Relaxed structures from a DFT study of C at the (10-12)[1-210] symmetric tilt grain boundary in hcp Ru

They can include metastable forms and reference structures, such as a clean host or a free molecule. Learned potentials proposed many of the starting structures, and made any amorphous part.

A slab (1 C and 127 Ru atoms), relaxed in r2SCAN with the first 24 atoms held:
128
Lattice="5.4082 6.3328 0 -5.4082 6.3328 0 0 0 37.48" pbc="T T F"
Ru -1.355 2.979 18.369
Ru 1.349 2.979 18.369
Ru -1.355 9.312 18.369
Ru 1.349 9.312 18.369
Ru -4.059 5.704 19.002
Ru -1.355 5.704 19.002
Ru 1.349 5.704 19.002
Ru 4.053 5.704 19.002
Ru -0.003 1.263 20.306
Ru -2.707 3.853 20.322
Ru -0.003 3.853 20.322
Ru 2.701 3.853 20.322
Ru -2.707 7.596 20.306
Ru -0.003 7.596 20.306
Ru 2.701 7.596 20.306
Ru -0.003 10.186 20.322
Ru -4.059 5.711 21.623
Ru -1.355 5.711 21.623
Ru 1.349 5.712 21.623
Ru 4.053 5.711 21.623
Ru -1.355 2.977 22.276
Ru 1.349 2.977 22.276
Ru -1.355 9.31 22.276
Ru 1.349 9.31 22.276
Ru -4.056 6.785 6.493
Ru -1.352 6.785 6.493
Ru 1.352 6.785 6.493
Ru 4.056 6.785 6.493
Ru 0.002 2.439 7.448
Ru -2.702 8.772 7.448
Ru 0.002 8.772 7.448
Ru 2.706 8.772 7.448
Ru -2.703 5.086 7.916
Ru 0.001 5.086 7.916
Ru 2.705 5.086 7.916
Ru 0.001 11.419 7.916
Ru -4.056 7.072 8.952
Ru -1.352 7.072 8.952
Ru 1.352 7.072 8.952
Ru 4.056 7.072 8.952
Ru -1.351 3.336 9.516
Ru 1.353 3.336 9.516
Ru -1.351 9.669 9.516
Ru 1.353 9.669 9.516
Ru -2.704 5.33 10.547
Ru 0 5.33 10.547
Ru 2.704 5.33 10.547
Ru 0 11.663 10.547
Ru 0 1.599 11.076
Ru -2.704 7.932 11.076
Ru 0 7.932 11.076
Ru 2.704 7.932 11.076
Ru -1.353 3.616 12.142
Ru 1.351 3.616 12.141
Ru -1.353 9.949 12.141
Ru 1.351 9.949 12.141
Ru -4.057 6.198 12.646
Ru -1.353 6.198 12.646
Ru 1.351 6.198 12.646
Ru 4.055 6.198 12.646
Ru -0.002 1.874 13.701
Ru -2.706 8.207 13.701
Ru -0.002 8.207 13.701
Ru 2.702 8.207 13.701
Ru -2.706 4.469 14.236
Ru -0.002 4.469 14.236
Ru 2.702 4.469 14.236
Ru -0.001 10.802 14.236
Ru -4.058 6.484 15.286
Ru -1.354 6.484 15.286
Ru 1.35 6.484 15.286
Ru 4.054 6.484 15.286
Ru -1.354 2.741 15.787
Ru 1.35 2.74 15.787
Ru -1.354 9.073 15.787
Ru 1.35 9.073 15.787
Ru -2.706 4.731 16.863
Ru -0.001 4.731 16.863
Ru 2.703 4.731 16.863
Ru -0.002 11.064 16.863
Ru -0.003 0.981 17.399
Ru -2.707 7.314 17.398
Ru -0.003 7.314 17.398
Ru 2.701 7.314 17.399
Ru -0.004 0.979 23.231
Ru -2.706 7.314 23.231
Ru -0.005 7.314 23.231
Ru 2.701 7.311 23.232
Ru -2.707 4.731 23.767
Ru -0.002 4.731 23.767
Ru 2.7 4.733 23.767
Ru -0.001 11.066 23.767
Ru -1.356 2.745 24.856
Ru 1.352 2.741 24.862
Ru -1.355 9.078 24.865
Ru 1.345 9.074 24.862
Ru -4.064 6.493 25.323
Ru -1.355 6.487 25.329
Ru 1.353 6.492 25.323
Ru 4.053 6.491 25.335
Ru -2.717 4.471 26.387
Ru 0.006 4.471 26.387
Ru 2.701 4.466 26.403
Ru -0.005 10.798 26.404
Ru -0.001 1.86 26.94
Ru 2.699 8.194 26.941
Ru -2.708 8.2 26.959
Ru -0.002 8.199 26.958
Ru -4.041 6.212 27.98
Ru -1.355 6.214 27.966
Ru 1.333 6.211 27.984
Ru 4.053 6.205 27.977
Ru -1.356 3.612 28.489
Ru 1.333 3.604 28.506
Ru -1.355 9.92 28.533
Ru 1.364 9.936 28.506
Ru -0.024 1.626 29.567
Ru -2.75 7.9 29.554
Ru 0.037 7.902 29.555
Ru 2.719 7.956 29.567
Ru -2.682 5.293 30.025
Ru -0.026 5.295 30.024
Ru 2.629 5.367 30.074
Ru 0.078 11.711 30.071
C -1.341 10.424 30.432
Ru -1.356 3.313 30.957
Ru 1.297 3.306 30.99
Ru 1.396 9.641 30.988

A slab (1 C and 128 Ru atoms), relaxed in r2SCAN with the first 24 atoms held:
129
Lattice="5.4082 6.3328 0 -5.4082 6.3328 0 0 0 37.48" pbc="T T F"
Ru -1.355 2.979 18.369
Ru 1.349 2.979 18.369
Ru -1.355 9.312 18.369
Ru 1.349 9.312 18.369
Ru -4.059 5.704 19.002
Ru -1.355 5.704 19.002
Ru 1.349 5.704 19.002
Ru 4.053 5.704 19.002
Ru -0.003 1.263 20.306
Ru -2.707 3.853 20.322
Ru -0.003 3.853 20.322
Ru 2.701 3.853 20.322
Ru -2.707 7.596 20.306
Ru -0.003 7.596 20.306
Ru 2.701 7.596 20.306
Ru -0.003 10.186 20.322
Ru -4.059 5.711 21.623
Ru -1.355 5.711 21.623
Ru 1.349 5.712 21.623
Ru 4.053 5.711 21.623
Ru -1.355 2.977 22.276
Ru 1.349 2.977 22.276
Ru -1.355 9.31 22.276
Ru 1.349 9.31 22.276
Ru -4.054 6.778 6.492
Ru -1.35 6.778 6.492
Ru 1.354 6.778 6.492
Ru 4.059 6.778 6.492
Ru 0.004 2.432 7.447
Ru -2.7 8.764 7.447
Ru 0.004 8.764 7.447
Ru 2.708 8.764 7.447
Ru -2.701 5.079 7.915
Ru 0.003 5.079 7.915
Ru 2.707 5.079 7.915
Ru 0.003 11.411 7.915
Ru -4.054 7.065 8.951
Ru -1.349 7.065 8.951
Ru 1.355 7.065 8.951
Ru 4.059 7.065 8.951
Ru -1.349 3.328 9.515
Ru 1.355 3.328 9.515
Ru -1.349 9.661 9.515
Ru 1.355 9.661 9.515
Ru -2.702 5.323 10.546
Ru 0.002 5.323 10.546
Ru 2.707 5.323 10.546
Ru 0.003 11.656 10.546
Ru 0.002 1.592 11.075
Ru -2.702 7.925 11.075
Ru 0.002 7.925 11.075
Ru 2.706 7.925 11.075
Ru -1.351 3.61 12.14
Ru 1.353 3.61 12.14
Ru -1.351 9.942 12.14
Ru 1.353 9.942 12.14
Ru -4.055 6.192 12.645
Ru -1.351 6.192 12.645
Ru 1.353 6.192 12.645
Ru 4.057 6.192 12.645
Ru 0 1.869 13.7
Ru -2.704 8.202 13.7
Ru 0 8.202 13.7
Ru 2.704 8.202 13.7
Ru -2.704 4.464 14.235
Ru 0 4.464 14.235
Ru 2.704 4.464 14.235
Ru 0 10.797 14.235
Ru -4.057 6.48 15.286
Ru -1.353 6.48 15.286
Ru 1.351 6.48 15.286
Ru 4.055 6.48 15.286
Ru -1.353 2.737 15.786
Ru 1.351 2.737 15.786
Ru -1.353 9.069 15.786
Ru 1.351 9.069 15.786
Ru -2.705 4.728 16.862
Ru -0.001 4.729 16.862
Ru 2.703 4.729 16.863
Ru -0.001 11.061 16.862
Ru -0.002 0.98 17.397
Ru -2.706 7.312 17.397
Ru -0.002 7.312 17.398
Ru 2.702 7.313 17.398
Ru -0.002 0.981 23.231
Ru -2.708 7.314 23.23
Ru 0 7.311 23.233
Ru 2.698 7.311 23.233
Ru -2.706 4.73 23.765
Ru -0.003 4.729 23.77
Ru 2.703 4.729 23.771
Ru -0.001 11.063 23.764
Ru -1.354 2.743 24.86
Ru 1.35 2.74 24.856
Ru -1.354 9.076 24.86
Ru 1.35 9.068 24.861
Ru -4.059 6.487 25.331
Ru -1.356 6.484 25.33
Ru 1.349 6.488 25.34
Ru 4.056 6.484 25.33
Ru -2.705 4.465 26.394
Ru 0.001 4.467 26.407
Ru 2.698 4.467 26.407
Ru -0.004 10.798 26.394
Ru 0.004 1.872 26.941
Ru -2.711 8.204 26.942
Ru -0.001 8.188 26.941
Ru 2.703 8.187 26.941
Ru -1.362 6.211 27.941
Ru 4.066 6.211 27.94
Ru -4.057 6.208 27.968
Ru 1.35 6.189 27.965
Ru -1.351 3.612 28.534
Ru -1.358 9.944 28.534
Ru 1.35 9.935 28.52
Ru 1.35 3.607 28.572
Ru -0.018 1.602 29.56
Ru -2.689 7.934 29.558
Ru -0.02 7.966 29.569
Ru 2.722 7.965 29.569
Ru -2.707 5.301 30.028
Ru 0.003 11.634 30.029
Ru -0.035 5.342 30.07
Ru 2.738 5.344 30.069
Ru -1.431 3.272 31.003
Ru -1.273 9.605 31.003
Ru 1.352 9.649 30.98
Ru 1.353 3.137 31.114
C 1.353 4.981 31.383
